Relaxed structures: R-3 La4Ti3O12(01-12) on C2/m Ga2O3(100)

1 cell of La4Ti3O12(01-12) on 3 of Ga2O3(100), with [2-1-10] along [001]; the film is strained by +4.6% and −1.6% in the plane and −1.2% along its normal. The learned potential PET-MAD placed the film on the substrate, for up to three pairs of terminations. DFT then relaxed up to 6 Å on each side of the interface, with the rest of the substrate held and the rest of the film rigid, and the same atoms of each slab alone.

The strained slab of R-3 La4Ti3O12(01-12) alone (16 La, 48 O and 12 Ti atoms), relaxed in r2SCAN+rVV10:
76
Lattice="0 5.807 0 -9.119 0 0 0 0 30.24" pbc="T T F"
O -7.258 1.151 6.713
La -6.745 3.595 6.795
O -2.283 2.194 7.18
O -8.944 4.035 7.263
La -0.454 0.6 7.377
O -2.563 5.135 7.52
O -4.977 2.381 7.685
Ti -3.304 3.482 7.784
O -5.248 5.141 8.152
Ti -6.269 0.866 8.342
O -7.262 2.842 8.848
O -7.733 5.679 9.013
Ti -8.989 3.672 9.12
O -0.697 2.05 9.293
La -3.063 0.744 9.544
O -3.271 3.251 9.603
O -1.023 5.03 9.812
O -5.709 1.207 10.227
La -5.609 3.707 10.358
La -8.431 0.886 11.037
O -8.441 3.441 11.09
O -3.982 5.389 11.425
La -1.948 3.703 11.701
O -1.684 1.255 11.756
O -4.197 2.49 12.046
Ti -5.128 0.86 12.218
O -6.513 5.01 12.253
O -6.702 2.15 12.799
Ti -7.882 3.752 12.888
O -9.061 5.36 12.983
O -0.133 2.494 13.525
Ti -1.517 0.834 13.56
O -2.449 5.011 13.733
O -4.965 0.44 14.024
La -4.661 3.775 14.094
O -2.642 2.106 14.359
La -7.319 0.817 14.785
O -7.441 4.121 14.754
La -0.963 3.779 15.446
O -0.842 0.478 15.481
O -5.638 2.494 15.878
La -3.621 0.824 16.139
O -3.317 4.159 16.211
O -5.833 5.394 16.503
O -8.149 2.106 16.71
Ti -6.764 3.763 16.675
Ti -0.398 0.849 17.346
O -8.338 5.053 17.256
O -1.578 2.457 17.44
Ti -3.152 3.738 18.017
O -1.769 5.397 17.982
O -4.084 2.108 18.19
O -6.601 3.343 18.481
La -6.296 0.871 18.552
O -4.292 5.032 18.81
O -8.983 1.17 19.165
La -8.98 3.748 19.219
La -2.654 0.87 19.864
O -2.561 3.337 19.971
O -7.253 5.388 20.444
O -4.974 1.363 20.638
La -5.217 3.869 20.697
O -7.584 2.567 20.946
Ti -8.419 0.95 21.108
O -0.629 4.85 21.168
O -1.006 1.852 21.466
Ti -2.037 3.583 21.905
O -3.152 5.132 21.967
Ti -4.973 1.139 22.46
O -3.251 2.124 22.632
O -5.754 5.322 22.749
La -7.787 4.049 22.865
O -8.434 0.565 22.967
O -5.954 2.483 23.004
La -1.573 0.528 23.312
O -1.12 3.91 23.528
